Relaxed surfaces of IrB2Os2 (I4/mmm)

Miller indices refer to the conventional cell with roughly a = 2.8 Å, c = 14.3 Å. A slab's termination, or an adsorbate's site, needn't be the most stable one. Unless it was free, the lattice is the bulk crystal's, which may come from another functional.

A (103) slab (6 B, 3 Ir and 6 Os atoms), relaxed in RPBE:
15
Lattice="2.8195 0 0 -1.4098 8.353 0 0 0 20.4585" pbc="T T F"
B 1.41 3.08 7.389
Os 1.41 0.857 7.642
Ir 1.41 6.91 7.909
Os 0 4.511 8.074
B 0 2.366 8.278
B 1.41 1.668 9.612
Os 0 7.894 10.033
Ir 1.41 5.498 10.229
Os 0 3.101 10.425
B 0 0.975 10.847
B 1.41 0.276 12.18
Os 0 6.484 12.385
Ir 1.41 4.085 12.55
Os 0 1.785 12.816
B 1.41 7.916 13.07

A (103) slab with N added as an adsorbate (12 B, 6 Ir, 1 N and 12 Os atoms), relaxed in RPBE with the first 16 atoms held:
31
Lattice="5.6391 0 0 -1.4098 8.353 0 0 0 20.4585" pbc="T T F"
B 1.41 3.08 6.139
B 4.229 3.08 6.139
Os 1.41 0.857 6.392
Os 4.229 0.857 6.392
Ir 1.41 6.91 6.659
Ir 4.229 6.91 6.659
Os 0 4.511 6.824
Os 2.819 4.511 6.824
B 0 2.366 7.028
B 2.819 2.366 7.028
B 1.41 1.668 8.362
B 4.229 1.668 8.362
Os 0 7.894 8.783
Os 2.82 7.894 8.783
Ir 1.41 5.498 8.979
Ir 4.229 5.498 8.979
Os 0.007 3.109 9.173
Os 2.813 3.112 9.164
B 0 0.976 9.59
B 2.819 0.971 9.613
B 1.435 0.275 10.903
B 4.206 0.274 10.902
Os -0.009 6.488 11.186
Os 2.833 6.489 11.188
Ir 1.404 4.057 11.273
Ir 4.236 4.081 11.281
Os -0.001 1.785 11.558
Os 2.822 1.804 11.578
B 4.23 7.955 11.798
B 1.414 8.07 12.09
N 1.41 6.808 12.723

A (103) slab with N added as an adsorbate (12 B, 6 Ir, 1 N and 12 Os atoms), relaxed in RPBE with the first 16 atoms held:
31
Lattice="5.6391 0 0 -1.4098 8.353 0 0 0 20.4585" pbc="T T F"
B 1.41 3.08 6.139
B 4.229 3.08 6.139
Os 1.41 0.857 6.392
Os 4.229 0.857 6.392
Ir 1.41 6.91 6.659
Ir 4.229 6.91 6.659
Os 0 4.511 6.824
Os 2.819 4.511 6.824
B 0 2.366 7.028
B 2.819 2.366 7.028
B 1.41 1.668 8.362
B 4.229 1.668 8.362
Os 0 7.894 8.783
Os 2.82 7.894 8.783
Ir 1.41 5.498 8.979
Ir 4.229 5.498 8.979
Os -0.003 3.103 9.167
Os 2.824 3.106 9.171
B -0.001 0.98 9.58
B 2.822 0.98 9.582
B 4.229 0.247 10.942
B 1.41 0.26 10.895
Os 2.813 6.475 11.149
Os 0.009 6.488 11.153
Ir 4.233 4.123 11.281
Ir 1.4 4.086 11.361
Os -0.027 1.799 11.607
Os 2.846 1.799 11.612
B 1.413 7.914 11.845
B 4.227 7.909 11.833
N 1.406 2.451 12.786

A (103) slab with N added as an adsorbate (12 B, 6 Ir, 1 N and 12 Os atoms), relaxed in RPBE with the first 16 atoms held:
31
Lattice="5.6391 0 0 -1.4098 8.353 0 0 0 20.4585" pbc="T T F"
B 1.41 3.08 6.139
B 4.229 3.08 6.139
Os 1.41 0.857 6.392
Os 4.229 0.857 6.392
Ir 1.41 6.91 6.659
Ir 4.229 6.91 6.659
Os 0 4.511 6.824
Os 2.819 4.511 6.824
B 0 2.366 7.028
B 2.819 2.366 7.028
B 1.41 1.668 8.362
B 4.229 1.668 8.362
Os 0 7.894 8.783
Os 2.82 7.894 8.783
Ir 1.41 5.498 8.979
Ir 4.229 5.498 8.979
Os -0.003 3.104 9.134
Os 2.82 3.119 9.175
B 0 0.993 9.607
B 2.821 0.996 9.605
B 1.401 0.307 10.907
B 4.241 0.287 10.916
Os -0.002 6.526 11.116
Os 2.823 6.479 11.124
Ir 1.464 4.14 11.358
Ir 4.179 4.146 11.365
Os 2.825 1.739 11.602
Os -0.004 1.737 11.651
B 1.408 7.933 11.814
B 4.233 7.931 11.828
N 0.006 3.538 12.548

A (103) slab with O added as an adsorbate (12 B, 6 Ir, 1 O and 12 Os atoms), relaxed in RPBE with the first 16 atoms held:
31
Lattice="5.6391 0 0 -1.4098 8.353 0 0 0 20.4585" pbc="T T F"
B 1.41 3.08 6.139
B 4.229 3.08 6.139
Os 1.41 0.857 6.392
Os 4.229 0.857 6.392
Ir 1.41 6.91 6.659
Ir 4.229 6.91 6.659
Os 0 4.511 6.824
Os 2.819 4.511 6.824
B 0 2.366 7.028
B 2.819 2.366 7.028
B 1.41 1.668 8.362
B 4.229 1.668 8.362
Os 0 7.894 8.783
Os 2.82 7.894 8.783
Ir 1.41 5.498 8.979
Ir 4.229 5.498 8.979
Os 0.003 3.098 9.182
Os 2.818 3.111 9.157
B 0.003 0.966 9.597
B 2.818 0.984 9.656
B 1.431 0.252 10.87
B 4.21 0.261 10.873
Os 0.005 6.439 11.13
Os 2.812 6.461 11.141
Ir 1.439 4.052 11.297
Ir 4.206 4.06 11.301
Os 0.007 1.772 11.539
Os 2.819 1.739 11.673
B 4.23 7.907 11.775
B 1.409 7.733 12.256
O 2.814 0.311 13.219

A (103) slab with O added as an adsorbate (12 B, 6 Ir, 1 O and 12 Os atoms), relaxed in RPBE with the first 16 atoms held:
31
Lattice="5.6391 0 0 -1.4098 8.353 0 0 0 20.4585" pbc="T T F"
B 1.41 3.08 6.139
B 4.229 3.08 6.139
Os 1.41 0.857 6.392
Os 4.229 0.857 6.392
Ir 1.41 6.91 6.659
Ir 4.229 6.91 6.659
Os 0 4.511 6.824
Os 2.819 4.511 6.824
B 0 2.366 7.028
B 2.819 2.366 7.028
B 1.41 1.668 8.362
B 4.229 1.668 8.362
Os 0 7.894 8.783
Os 2.82 7.894 8.783
Ir 1.41 5.498 8.979
Ir 4.229 5.498 8.979
Os -0.016 3.104 9.168
Os 2.836 3.105 9.167
B -0.001 0.966 9.609
B 2.82 0.976 9.589
B 1.39 0.258 10.892
B 4.248 0.262 10.897
Os 0.04 6.451 11.136
Os 2.783 6.452 11.134
Ir 1.417 4.045 11.28
Ir 4.22 4.049 11.284
Os 0.005 1.786 11.573
Os 2.814 1.755 11.569
B 1.409 7.929 11.791
B 4.227 8 11.988
O 4.231 6.919 12.824

A (103) slab (12 B, 6 Ir and 12 Os atoms), relaxed in RPBE with the first 16 atoms held:
30
Lattice="5.6391 0 0 -1.4098 8.353 0 0 0 20.4585" pbc="T T F"
B 1.41 3.08 6.139
B 4.229 3.08 6.139
Os 1.41 0.857 6.392
Os 4.229 0.857 6.392
Ir 1.41 6.91 6.659
Ir 4.229 6.91 6.659
Os 0 4.511 6.824
Os 2.819 4.511 6.824
B 0 2.366 7.028
B 2.819 2.366 7.028
B 1.41 1.668 8.362
B 4.229 1.668 8.362
Os 0 7.894 8.783
Os 2.82 7.894 8.783
Ir 1.41 5.498 8.979
Ir 4.229 5.498 8.979
Os 0 3.1 9.175
Os 2.819 3.101 9.173
B 0 0.975 9.596
B 2.819 0.975 9.595
B 1.41 0.271 10.923
B 4.23 0.272 10.923
Os 0.002 6.479 11.134
Os 2.82 6.48 11.135
Ir 1.409 4.081 11.302
Ir 4.229 4.081 11.302
Os 0 1.782 11.568
Os 2.819 1.78 11.568
B 1.411 7.915 11.823
B 4.229 7.914 11.822
